Relaxed structures: PtRu on amorphous ZrO2

The learned potential PET-MAD made the oxide and the electrode by melting and quenching. DFT then relaxed the atoms toward forces of 0.1 eV/Å.

A periodic stack of oxide and electrode (O84Pt43Ru42Zr42), relaxed in r2SCAN:
211
Lattice="10.5 0 0 0 10.5 0 0 0 26.3843" pbc="T T T"
Zr 3.353 2.527 -0.002
Zr 0.979 6.052 0.241
Zr 9.352 9.378 0.646
Zr 10.006 2.397 0.812
O 7.88 7.743 0.802
Zr 6.75 1.121 0.92
O 3.298 0.41 1.026
O 0.424 4.26 1.043
O 5.185 2.698 1.12
O 0.173 7.798 1.146
O 4.676 8.06 1.115
O 0.209 0.393 1.25
O 7.958 2.874 1.368
Zr 6.723 4.545 1.754
O 4.798 5.584 1.806
O 7.711 9.969 1.789
O 2.594 2.716 1.952
O 2.041 6.069 2.081
O 2.454 8.753 2.349
Zr 1.848 0.167 2.488
Zr 7.198 8.093 2.685
O 7.581 5.996 2.839
Zr 3.789 7.161 2.778
O 5.87 0.933 2.882
O 10.446 2.508 2.895
Zr 1.331 4.14 3
Zr 4.356 2.497 3.135
Zr 0.739 7.603 3.204
O 9.064 7.983 3.449
O 5.966 3.802 3.514
O 10.452 5.658 3.493
O 5.417 7.797 3.812
O 0.529 9.66 3.772
O 3.027 0.978 3.974
O 3.213 4.12 4.014
O 8.635 0.731 4.126
O 2.428 7.143 4.412
Zr 6.656 0.627 4.729
Zr 8.893 6.107 4.681
O 8.504 4.127 4.805
O 7.396 9.151 4.817
Zr 9.642 2.401 4.854
O 0.873 3.578 5.005
O 5.075 2.071 5.133
Zr 9.569 9.59 5.185
O 10.459 7.551 5.406
Zr 6.398 3.871 5.501
O 6.876 6.089 5.462
Zr 3.516 0.601 5.934
Zr 5.893 7.971 5.926
O 10.305 0.89 6.03
O 7.52 2.113 5.958
Zr 2.647 4.069 5.985
O 5.296 10.062 6.013
O 2.269 9.638 6.116
O 4.663 4.473 6.422
Zr 2.086 7.661 6.373
O 4.083 7.481 6.526
O 2.691 2.234 6.758
O 1.847 5.623 6.933
Pt 7.397 5.597 7.559
Pt 7.887 8.288 7.889
Ru 7.478 2.136 8.022
Pt 10.184 1.438 8.131
Pt 10.345 9.22 8.06
Ru 9.835 6.497 8.306
Ru 9.421 4.003 8.428
Ru 4.947 4.426 8.412
Pt 5.539 7.243 8.58
Pt 2.875 2.51 8.82
Ru 5.88 10.15 8.796
Ru 1.448 5.045 8.859
Pt 2.011 10.39 9.152
Ru 8.194 10.486 9.193
Ru 5.389 1.962 9.254
Pt 1.555 7.704 9.395
Ru 7.016 4.036 9.672
Pt 3.602 6.082 9.88
Ru 7.898 6.377 10.035
Pt 4.014 8.753 9.999
Ru 8.744 2.248 10.194
Ru 0.657 3.053 10.154
Ru 10.149 5.358 10.54
Pt 9.514 8.475 10.508
Ru 6.738 8.537 10.635
Pt 0.06 0.478 10.91
Pt 4.405 3.777 10.946
Pt 5.151 0.201 11.328
Pt 2.611 1.633 11.302
Ru 5.811 6.041 11.407
Ru 1.978 4.923 11.57
Ru 8.046 0.075 11.717
Pt 6.66 2.353 11.806
Pt 2.22 9.451 11.753
Ru 8.058 4.548 11.878
Ru 0.864 7.182 12.027
Ru 3.422 7.109 12.388
Pt 9.978 2.551 12.474
Pt 8.468 7.162 12.55
Ru 10.082 9.316 12.947
Ru 10.273 5.079 13.071
Pt 5.874 8.222 13.122
Pt 4.32 2.1 13.23
Pt 1.852 3.185 13.505
Pt 4.278 4.775 13.492
Ru 6.481 0.315 13.678
Pt 1.392 0.597 13.752
Pt 6.787 5.627 13.883
Pt 3.957 10.043 13.927
Ru 1.972 5.883 14.064
Ru 1.891 8.438 14.181
Pt 8.97 1.037 14.346
Pt 8.581 3.763 14.468
Ru 8.134 9.048 14.526
Pt 10.164 7.155 14.696
Pt 6.273 2.733 14.842
Pt 4.129 7.247 14.932
Pt 0.462 4.225 15.528
Ru 6.605 7.554 15.722
Pt 10.48 9.733 15.69
Ru 3.081 3.93 15.79
Ru 4.302 1.412 15.932
Ru 1.649 1.891 16.014
Pt 5.448 5.085 16.008
Ru 2.518 9.889 16.225
Pt 7.128 0.444 16.257
Ru 4.988 9.399 16.343
Pt 2.238 6.66 16.729
Ru 9.647 1.459 16.838
Ru 8.84 8.134 16.839
Pt 8.509 3.756 17.12
Pt 10.191 5.977 17.327
Ru 5.876 2.976 17.456
Pt 7.453 6.073 17.614
Pt 4.793 7.144 17.815
Ru 3.199 2.275 17.926
Ru 0.799 8.449 17.927
Pt 0.624 3.233 18.032
Pt 3.715 4.785 18.063
Ru 6.821 8.841 18.067
Ru 1.186 0.544 18.161
Ru 5.343 0.592 18.174
Ru 3.358 9.192 18.367
Pt 9.174 10.034 18.445
Ru 7.774 1.76 18.523
O 6.547 3.338 19.47
O 0.942 7.415 19.914
O 3.206 2.324 20.03
O 4.492 5.237 20.009
O 8.233 5.526 20.057
Zr 6.329 6.428 20.136
O 6.786 8.493 20.097
O 5.316 0.931 20.221
Zr 10.324 5.701 20.213
O 1.316 0.694 20.308
O 1.765 4.988 20.433
O 8.05 1.514 20.525
O 10.154 3.573 20.516
Zr 3.033 6.697 20.531
O 2.848 8.888 20.54
Zr 0.452 9.355 20.504
Zr 4.907 3.292 20.702
Zr 3.449 0.283 20.824
Zr 8.104 3.56 20.887
Zr 6.989 10.347 21.024
Zr 1.596 3.037 21.211
O 9.01 9.48 21.204
O 4.934 7.224 21.433
O 6.383 4.738 21.684
O 3.411 3.859 22.048
O 9.977 5.913 22.17
O 5.767 2.433 22.4
O 5.239 10.054 22.367
O 2.577 1.18 22.462
O 2.65 6.591 22.549
O 0.593 8.814 22.658
O 8.523 3.296 22.862
O 7.569 0.311 23.13
O 1.085 3.562 23.16
Zr 5.35 8.009 23.206
Zr 9.09 9.33 23.215
O 7.411 8.065 23.268
O 10.121 0.615 23.712
Zr 6.172 4.186 23.704
Zr 2.853 4.691 23.778
Zr 9.816 4.857 23.894
Zr 5.296 1.127 23.954
O 7.752 5.42 23.984
O 4.752 5.691 23.998
Zr 1.869 7.865 23.957
O 3.674 8.816 23.987
Zr 1.575 0.86 24.248
Zr 8.566 1.824 24.285
O 4.292 3.119 24.485
O 1.193 5.894 24.491
O 6.689 2.399 24.879
O 3.556 0.83 24.974
O 9.193 8.658 25.146
O 5.723 7.674 25.223
O 1.619 9.607 25.211
O 9.589 3.231 25.278
Zr 7.755 7.013 25.302
O 9.575 6.006 25.64
O 1.418 2.111 25.808
O 5.719 0.073 25.857
O 2.737 7.36 25.904
O 3.007 4.681 26
Zr 3.733 9.401 26.142
O 8.63 0.849 26.191
O 6.489 5.318 26.237
Zr 4.588 6.218 26.244

A periodic stack of oxide and electrode (O84Pt43Ru42Zr42), relaxed in r2SCAN:
211
Lattice="10.5 0 0 0 10.5 0 0 0 27.0235" pbc="T T T"
O 5.76 7.256 0.149
Zr 4.022 0.08 0.158
Zr 7.28 0.973 0.331
Zr 2.392 3.562 0.291
O 2.729 1.545 0.769
Zr 9.31 3.255 0.835
Zr 7.004 5.845 0.844
O 0.627 4.548 1.153
O 3.196 6.654 1.229
Zr 9.148 8.635 1.386
Zr 1.931 8.373 1.519
O 5.332 1.029 1.663
O 7.539 2.6 1.744
O 0.171 7.002 1.704
O 10.408 2.218 2.048
O 8.603 4.932 1.957
O 8.302 0.118 2.147
O 3.327 9.819 2.103
O 3.274 3.623 2.244
O 0.306 9.571 2.227
O 5.858 4.992 2.338
O 7.771 7.564 2.384
Zr 3.537 1.638 2.705
Zr 3.842 5.54 2.907
Zr 0 5.41 3.056
Zr 10.121 0.714 3.269
O 5.888 9.46 3.354
Zr 7.352 3.98 3.502
O 2.376 7.807 3.492
O 1.713 1.197 3.575
Zr 6.833 0.736 3.66
O 4.94 7.053 3.803
O 1.761 5.297 3.99
Zr 4.017 9.024 4.116
O 8.532 1.97 4.235
O 5.966 2.653 4.208
Zr 7.021 7.959 4.221
O 3.989 0.624 4.447
O 9.286 4.407 4.414
O 10.064 6.934 4.355
O 8.268 9.696 4.441
O 4.085 4.68 4.737
O 7.075 5.796 4.755
O 10.494 0.44 5.346
Zr 1.407 7.372 5.321
O 2.414 9.278 5.549
Zr 2.059 0.959 5.581
O 6.314 0.582 5.679
O 0.963 2.869 5.684
O 5.348 8.384 5.75
Zr 5.097 6.112 5.856
Zr 9.495 2.559 6.034
Zr 2.349 4.373 5.965
Zr 8.987 5.932 5.989
O 3.054 6.481 6.113
O 8.012 7.743 6.079
O 3.374 2.505 6.15
Zr 5.352 2.32 6.309
Zr 8.983 9.608 6.341
O 0.569 5.588 6.385
O 0.06 8.336 6.581
O 8.364 4.104 6.723
O 5.648 4.296 6.671
O 8.539 1.048 6.942
Ru 5.492 9.986 7.164
Pt 2.926 9.671 7.587
Pt 5.52 5.632 8.492
Ru 0.524 8.418 8.538
Pt 0.449 5.576 8.55
Pt 1.137 0.788 8.731
Pt 3.032 4.499 8.714
Pt 8.113 4.894 8.66
Pt 7.349 8.939 8.816
Pt 8.975 0.579 8.943
Pt 10.123 3.02 8.905
Pt 3.116 7.052 9.031
Pt 6.311 0.864 9.162
Ru 3.673 1.209 9.18
Pt 5.294 3.198 9.432
Pt 4.678 9.188 9.465
Ru 8.981 7.143 9.71
Ru 2.161 9.23 10.165
Ru 1.91 2.956 10.315
Ru 5.864 7.199 10.439
Pt 7.752 2.635 10.72
Ru 0.9 7.196 10.66
Ru 10.041 9.368 10.749
Pt 10.12 4.821 10.943
Ru 10.393 1.447 11.038
Pt 7.5 5.312 11.183
Ru 7.806 0.059 11.295
Pt 4.751 5.021 11.287
Ru 4.982 1.373 11.357
Pt 2.382 0.757 11.557
Ru 7.859 7.994 11.685
Pt 2.159 5.173 11.825
Pt 3.479 7.591 11.762
Ru 5.678 9.274 11.993
Ru 3.451 2.992 12.468
Ru 0.739 3.173 12.719
Ru 1.427 8.99 12.69
Pt 6.216 3.419 12.869
Ru 8.859 1.694 13.027
Pt 0.102 6.513 13.019
Ru 5.778 6.933 13.011
Pt 8.858 4.337 13.276
Pt 9.196 9.465 13.353
Ru 0.705 0.801 13.547
Pt 6.471 0.833 13.537
Pt 3.735 0.733 13.773
Pt 3.924 5.15 13.914
Ru 4.107 8.78 13.99
Pt 8.275 6.903 14.086
Ru 2.188 7.333 14.42
Ru 6.635 8.862 14.503
Pt 1.332 4.918 14.77
Ru 2.243 2.527 14.927
Ru 10.204 2.766 15.034
Pt 6.393 5.181 15.018
Ru 7.547 2.791 15.117
Pt 4.935 2.655 15.199
Pt 0.648 9.296 15.29
Pt 8.783 0.557 15.441
Ru 10.388 6.868 15.736
Ru 5.331 0.102 15.826
Pt 4.511 7.022 15.761
Pt 8.889 4.752 16.048
Ru 8.61 8.599 16.14
Ru 2.94 10.14 16.18
Ru 3.439 4.583 16.504
Ru 0.885 1.123 16.569
Ru 1.122 3.63 17.03
Ru 3.175 2.05 17.238
Ru 5.878 3.795 17.324
Pt 8.969 2.443 17.436
Pt 6.128 8.419 17.384
Pt 7.211 6.027 17.574
Pt 7.194 0.364 17.782
Ru 0.757 8.026 17.775
Pt 3.306 8.142 17.833
Ru 9.98 5.897 17.95
Ru 4.78 6.024 18.142
Pt 9.744 10.341 18.057
Ru 1.961 5.851 18.171
Pt 4.574 0.021 18.315
Ru 8.613 7.903 18.395
Pt 1.878 10.337 18.604
Ru 3.9 3.797 18.872
Ru 5.878 2.221 19.009
O 1.226 5.196 19.913
O 8.426 8.628 20.181
O 4.787 9.922 20.343
Zr 0.011 8.601 20.52
Zr 2.962 6.32 20.71
O 6.298 2.797 20.821
O 9.111 3.704 20.864
O 3.822 4.386 20.862
O 2.01 8.207 21.08
Zr 6.625 9.238 21.059
Zr 0.141 4.745 21.568
O 10.005 6.755 21.556
O 10.354 10.221 21.569
O 7.607 0.214 21.776
Zr 4.475 2.763 21.831
O 4.421 7.366 21.776
Zr 3.406 9.553 21.837
O 3.154 1.211 22.048
Zr 7.67 3.428 22.205
O 7.205 7.625 22.229
O 1.977 5.689 22.398
O 5.187 9.739 22.79
Zr 9.133 0.101 23.12
O 0.897 3.471 23.141
O 6.262 4.728 23.065
O 5.837 2.196 23.346
O 9.121 4.755 23.252
Zr 5.659 6.77 23.316
Zr 9.008 6.846 23.358
O 8.562 2.136 23.468
O 2.212 9.858 23.585
O 3.534 3.323 23.665
O 9.835 8.721 23.776
Zr 2.222 1.484 23.945
O 0.233 1.024 24.245
Zr 2.347 4.973 24.203
Zr 5.729 0.414 24.36
O 7.491 9.923 24.405
O 2.614 7.238 24.504
Zr 9.982 3.015 24.636
O 7.422 6.827 24.584
O 4.4 5.571 24.657
O 0.157 6.525 24.674
O 5.191 8.064 24.842
Zr 1.157 8.501 24.752
Zr 5.527 3.701 25.072
O 3.752 0.816 25.198
O 1.508 2.948 25.512
O 6.263 1.947 25.845
Zr 7.066 8.361 25.848
O 9.645 4.413 26.091
O 2.07 5.503 26.233
Zr 3.887 6.981 26.178
O 6.782 4.634 26.35
O 8.921 1.898 26.444
O 5.837 10.065 26.446
O 4.119 3.791 26.5
Zr 0.063 6.126 26.733
O 0.572 8.298 26.722
O 3.04 8.848 26.701
O 8.291 9.642 26.907
O 8.568 7.056 26.97

A periodic stack of oxide and electrode (O84Pt43Ru42Zr42), relaxed in r2SCAN:
211
Lattice="10.5 0 0 0 10.5 0 0 0 26.8827" pbc="T T T"
Zr 4.409 0.543 0.027
O 2.799 2.099 0.086
O 5.378 2.441 0.071
O 5.444 5.324 0.094
Zr 7.439 9.35 0.062
Zr 7.489 2.061 0.245
Zr 3.714 4.055 0.213
O 9.4 3.136 0.259
O 1.437 8.123 0.49
O 0.682 0.707 0.731
O 8.613 0.468 0.82
O 9.399 8.665 0.791
O 2.685 5.664 1.008
O 6.174 0.192 1.134
O 7.744 5.909 1.148
O 3.059 10.146 1.127
O 0.018 5.716 1.644
Zr 5.742 6.653 1.606
O 1.178 3.255 1.701
O 4.403 8.089 1.883
O 7.027 8.306 1.948
Zr 2.266 1.453 2.135
O 7.415 2.99 2.071
O 3.87 3.739 2.315
Zr 9.587 3.707 2.286
Zr 2.364 8.513 2.261
Zr 8.99 7.022 2.41
Zr 9.848 10.322 2.381
O 4.315 1.206 2.452
Zr 2.095 4.85 2.897
Zr 5.395 9.8 2.924
O 1.385 10.3 3.042
O 9.925 1.835 3.144
Zr 5.651 2.622 3.056
O 10.458 8.337 3.11
O 8.626 5.121 3.39
O 5.778 5.989 3.446
O 2.306 6.819 3.459
O 6.404 0.845 3.863
O 3.615 9.486 3.863
O 0.344 4.175 4.066
O 8.776 10.04 4.058
O 2.235 1.97 4.212
O 8.443 7.257 4.518
O 6.132 8.897 4.717
O 5.51 3.196 4.9
O 2.84 4.742 4.868
Zr 0.128 2.299 5.126
Zr 6.272 6.905 5.101
Zr 2.418 10.465 5.148
Zr 10.075 8.672 5.248
Zr 9.271 5.33 5.295
O 0.379 0.327 5.521
O 0.288 6.596 5.488
Zr 7.349 10.322 5.511
Zr 2.453 6.671 5.572
O 8.867 3.26 5.677
O 1.707 8.633 5.67
Zr 3.44 3.037 5.91
O 4.448 6.926 5.97
O 7.258 5.43 6.148
O 3.814 0.981 6.195
O 8.639 9.199 6.491
O 1.491 2.84 6.565
Zr 6.787 3.378 6.676
O 6.948 1.374 6.753
O 4.8 3.922 7.091
Ru 4.427 6.814 8.024
Ru 7.252 6.186 8.212
Ru 1.7 6.987 8.204
Pt 4.256 0.577 8.27
Pt 9.75 6.6 8.354
Ru 2.129 2.575 8.5
Pt 9.123 4.052 8.518
Pt 5.984 8.952 8.764
Pt 6.949 1.166 8.931
Pt 10.112 1.513 8.871
Ru 3.951 4.433 8.861
Pt 3.112 8.828 9.005
Ru 1.097 4.771 9.056
Pt 0.254 9.186 9.321
Pt 6.522 3.888 9.405
Ru 2.015 0.578 9.692
Pt 8.218 8.106 9.905
Ru 3.072 6.399 10.222
Pt 5.796 6.65 10.217
Ru 4.506 2.27 10.269
Ru 8.667 0.141 10.627
Ru 8.343 5.525 10.642
Ru 8.642 2.763 10.719
Ru 2.453 3.635 10.845
Pt 4.658 10.121 10.811
Pt 0.528 6.747 10.881
Ru 4.679 4.599 11.35
Pt 0.279 1.549 11.47
Ru 0.072 4.204 11.456
Pt 6.621 1.396 11.593
Pt 2.107 8.935 11.578
Pt 9.788 8.827 11.993
Ru 6.983 9.219 11.979
Pt 2.87 1.184 12.099
Pt 4.375 7.599 12.257
Pt 7.043 4.043 12.412
Ru 7.011 6.677 12.523
Pt 2.526 5.53 12.765
Pt 9.518 6.026 13.033
Pt 4.822 2.739 13.224
Ru 8.469 0.309 13.29
Pt 9.292 2.905 13.432
Ru 1.385 3.103 13.397
Pt 5.298 0.083 13.541
Pt 0.804 0.033 13.607
Ru 5.166 5.484 13.743
Pt 0.98 7.769 13.812
Ru 8.204 8.296 14.034
Ru 3.108 9.306 14.118
Pt 5.601 8.073 14.568
Pt 2.953 1.331 14.804
Pt 7.692 5.567 14.898
Pt 3.219 4.055 15.017
Pt 0.862 5.337 14.97
Pt 3.271 6.907 15.148
Ru 0.313 1.872 15.49
Pt 7.909 1.88 15.452
Pt 5.854 3.659 15.502
Ru 7.022 9.949 15.616
Pt 9.635 9.971 15.653
Ru 5.34 1.154 15.916
Ru 9.513 3.971 15.911
Ru 10.117 7.38 16.127
Ru 1.596 8.989 16.137
Ru 5.627 6.08 16.522
Ru 7.56 7.727 16.515
Ru 4.101 9.402 16.516
Ru 2.352 0.908 17.248
Ru 3.202 5.337 17.244
Ru 3.937 2.917 17.3
Pt 1.31 3.397 17.304
Ru 7.532 4.608 17.383
Ru 8.124 0.275 17.711
Ru 1.594 6.896 17.821
Pt 6.545 2.322 17.966
Pt 9.36 2.578 18.042
Pt 9.746 5.643 18.039
Pt 0.128 0.092 18.188
Ru 4.609 0.599 18.305
Pt 4.366 7.42 18.412
Ru 6.488 9.263 18.352
Pt 9.104 8.246 18.494
Ru 2.474 9.308 18.49
Ru 5.076 4.788 18.704
Ru 6.93 6.54 18.744
O 1.616 6.271 19.793
O 4.619 0.921 20.342
O 4.212 4.199 20.487
O 10.016 8.243 20.545
O 6.468 9.274 20.454
O 2.3 9.368 20.469
Zr 4.393 9.39 20.647
O 7.048 3.336 20.663
Zr 3.34 6.002 20.908
Zr 0.482 10.079 20.978
Zr 5.22 2.626 21.25
O 9.707 4.596 21.326
Zr 0.272 6.381 21.277
O 7.089 6.377 21.331
Zr 8.038 8.387 21.33
O 4.616 7.49 21.459
O 1.181 1.469 21.582
Zr 7.769 4.489 22.015
O 9.019 10.156 22.124
Zr 0.324 3.084 22.239
O 1.599 4.684 22.161
O 1.883 7.196 22.235
O 9.345 7.098 22.633
O 3.893 9.948 22.71
O 3.837 2.393 22.796
O 1.256 9.775 22.846
O 6.109 3.723 22.946
O 4.057 5.472 22.856
O 9.004 2.645 23.035
O 6.471 1.016 23.077
Zr 5.638 6.702 23.085
O 6.946 8.512 23.208
Zr 2.523 0.878 23.436
Zr 8.509 0.77 23.769
Zr 2.321 8.213 23.919
O 1.403 2.698 24.027
Zr 2.64 4.533 24.009
O 7.341 5.823 24.006
O 4.437 7.926 24.148
Zr 5.479 9.795 24.091
Zr 5.645 2.531 24.498
Zr 8.859 7.475 24.525
O 4.291 0.932 24.835
O 2.319 6.346 24.901
O 0.41 7.93 25.004
O 4.193 3.878 25.08
O 8.84 9.468 25.118
O 2.122 10.021 25.139
O 10.186 1.078 25.167
O 7.085 0.797 25.427
O 7.263 3.43 25.517
O 9.515 5.888 25.738
O 1.643 4.275 26.015
O 7.298 7.483 25.962
Zr 7.479 5.361 26.118
O 5.424 9.399 26.05
Zr 0.258 9.707 26.124
Zr 0.693 2.456 26.371
Zr 0.972 6.287 26.584

A periodic stack of oxide and electrode (O84Pt43Ru42Zr42), relaxed in r2SCAN:
211
Lattice="10.5 0 0 0 10.5 0 0 0 26.3884" pbc="T T T"
O 5.805 3.769 0.101
Zr 7.01 8.523 0.066
O 8.44 3.003 0.217
Zr 7.601 5.15 0.192
O 7.898 10.37 0.236
Zr 6.53 1.616 0.278
Zr 3.725 9.911 0.432
Zr 4.16 5.212 0.488
O 2.341 6.06 0.799
O 10.206 1.195 0.979
O 8.056 7.106 1.192
O 2.403 0.825 1.313
O 10.317 8.953 1.348
O 0.3 3.676 1.404
O 5.423 8.861 1.545
O 4.917 0.975 1.58
O 3.204 3.766 1.573
O 0.046 6.413 1.911
O 2.803 8.86 1.95
O 7.701 4.466 2.131
O 5.011 6.044 2.137
O 7.301 1.589 2.194
Zr 9.03 2.671 2.244
Zr 1.524 5.003 2.336
Zr 0.869 10.426 2.421
Zr 3.459 2.054 2.771
Zr 9.17 7.592 2.962
Zr 6.246 10.364 3.035
Zr 4.072 7.754 3.086
O 8.059 9.364 3.1
O 9.972 1.143 3.456
Zr 6.309 5.018 3.487
O 5 3.38 3.638
O 2.511 6.335 3.726
O 1.988 1.068 3.885
O 9.815 3.716 3.877
O 2.204 3.681 4.034
O 7.641 6.516 4.027
O 0.086 9.053 4.032
O 5.568 8.701 4.119
O 4.611 0.85 4.17
O 10.172 6.539 4.637
O 7.186 0.801 4.693
O 2.961 8.73 4.653
O 4.997 6.133 4.834
Zr 0.6 2.359 4.893
O 7.273 3.845 4.945
Zr 8.91 10.255 4.925
Zr 5.865 2.327 5.256
Zr 3.321 4.981 5.276
Zr 1.312 7.72 5.284
Zr 9.072 5.024 5.417
Zr 6.479 7.59 5.751
O 8.073 8.709 5.816
O 9.711 1.316 5.95
Zr 3.732 10.176 5.927
O 0.223 3.979 6.15
O 4.42 3.54 6.192
O 2.121 6.126 6.386
O 5.247 0.924 6.61
O 7.59 5.982 6.558
O 5.029 8.753 6.653
Pt 2.102 1.265 7.597
Pt 1.382 9.085 7.586
Pt 9.838 0.57 7.843
Ru 1.093 3.773 7.908
Pt 6.152 5.259 8.079
Ru 4.16 3.535 8.205
Pt 8.908 6.128 8.205
Ru 1.247 6.424 8.314
Ru 4.704 1 8.469
Ru 5.49 8.782 8.575
Ru 8.965 3.116 8.699
Pt 8.158 9.067 9.192
Ru 4.13 6.749 9.291
Ru 6.403 2.658 9.458
Ru 2.914 10.092 9.636
Pt 0.588 2.102 9.835
Pt 2.55 4.733 9.875
Ru 10.43 4.811 9.891
Pt 0.143 9.905 9.962
Ru 6.247 0.158 10.12
Ru 6.668 6.946 10.114
Ru 8.521 1.161 10.156
Ru 7.809 4.652 10.188
Ru 10.115 7.312 10.15
Ru 2.049 7.908 10.212
Pt 3.301 2.142 10.266
Ru 5.227 4.761 10.391
Pt 4.672 8.648 11.012
Ru 1.788 0.53 11.779
Pt 3.433 6.32 11.875
Pt 7.546 8.755 11.87
Pt 9.223 3.337 11.977
Pt 4.511 0.651 12.148
Pt 1.376 3.431 12.054
Ru 0.623 5.987 12.068
Pt 8.55 6.217 12.122
Pt 6.599 3.459 12.241
Ru 9.94 0.87 12.295
Pt 0.417 8.647 12.288
Pt 4.011 3.627 12.406
Ru 5.946 6.677 12.547
Pt 7.239 0.853 12.556
Pt 2.928 9.007 13.092
Ru 5.406 9.024 13.502
Pt 2.694 1.841 13.896
Ru 9.032 9.683 13.85
Pt 2.084 6.754 14.076
Ru 0.058 2.341 14.209
Ru 9.629 4.795 14.17
Ru 7.162 5.146 14.24
Ru 5.326 2.127 14.321
Ru 10.053 7.212 14.293
Ru 0.941 10.371 14.278
Pt 4.447 5.328 14.382
Pt 7.374 7.754 14.475
Pt 1.884 4.254 14.611
Pt 7.928 2.571 14.727
Pt 6.845 10.498 15.122
Pt 3.969 0.028 15.275
Pt 3.978 7.882 15.575
Ru 9.519 0.734 15.886
Pt 1.139 8.368 15.929
Ru 3.707 3.022 16.215
Ru 6.071 3.943 16.151
Ru 5.986 6.425 16.199
Pt 8.731 5.952 16.347
Ru 9.161 8.707 16.253
Pt 1.497 1.331 16.408
Pt 9.901 3.472 16.547
Pt 0.934 5.705 16.642
Ru 5.634 1.541 16.904
Ru 3.523 5.525 16.911
Pt 5.41 9.444 17.313
Ru 2.769 9.636 17.473
Ru 7.703 2.627 17.636
Pt 7.842 10.418 17.745
Ru 0.227 9.947 17.795
Pt 1.863 3.557 17.983
Pt 7.434 7.793 17.988
Ru 3.46 1.302 18.14
Ru 6.994 5.173 18.079
Ru 2.365 7.437 18.189
Pt 10.088 7.378 18.303
Pt 4.586 3.733 18.544
Pt 4.963 7.01 18.547
O 7.609 2.2 19.656
O 0.39 2.954 19.776
O 0.27 9.967 19.827
O 7.676 5.469 20.047
O 2.781 1 20.148
O 10.383 6.435 20.287
O 2.451 7.603 20.268
Zr 7.475 0.195 20.353
O 5.526 0.258 20.406
O 5.063 7.995 20.509
Zr 0.631 1.23 20.707
Zr 6.949 3.733 20.686
O 4.861 4.16 20.656
Zr 0.201 4.612 20.902
Zr 3.902 6.149 20.922
Zr 7.026 7.183 20.852
Zr 0.602 8.288 20.908
Zr 3.908 9.736 21.026
O 8.22 8.827 21.114
Zr 3.445 2.709 21.191
O 2.327 4.707 21.27
O 9.224 1.065 21.447
O 8.811 3.941 21.81
O 2.029 9.556 22.024
O 1.579 2.194 22.244
O 5.624 6.188 22.17
O 4.044 1.076 22.464
O 6.479 2.87 22.459
O 7.073 0.079 22.614
O 8.14 6.803 22.686
O 3.181 6.825 22.845
O 10.481 8.357 22.827
O 0.366 5.166 22.855
O 4.545 8.998 22.88
Zr 8.325 1.861 23.138
O 3.68 3.536 23.098
Zr 8.518 8.892 23.266
Zr 2.241 5.109 23.638
Zr 8.942 5.189 23.601
Zr 5.382 0.132 23.856
Zr 2.237 8.56 23.945
O 9.149 0.176 24.095
Zr 2.55 1.778 24.121
Zr 5.126 7.129 24.084
O 9.478 3.128 24.169
Zr 5.487 3.526 24.229
O 6.657 8.573 24.327
O 7.176 4.723 24.471
O 6.84 1.781 24.633
O 1.438 6.669 24.744
O 3.122 10.376 24.725
O 4.217 5.258 24.782
O 1.782 3.619 25.009
O 0.813 1.218 25.078
O 4.407 2.006 25.054
O 3.829 8.053 25.322
O 9.067 8.28 25.349
O 9.483 5.519 25.636
O 1.101 9.005 25.603
Zr 0.033 2.896 25.902
Zr 9.927 10.223 25.931
O 5.555 10.281 25.851
O 6.093 6.584 25.975
Zr 0.244 7.189 26.349
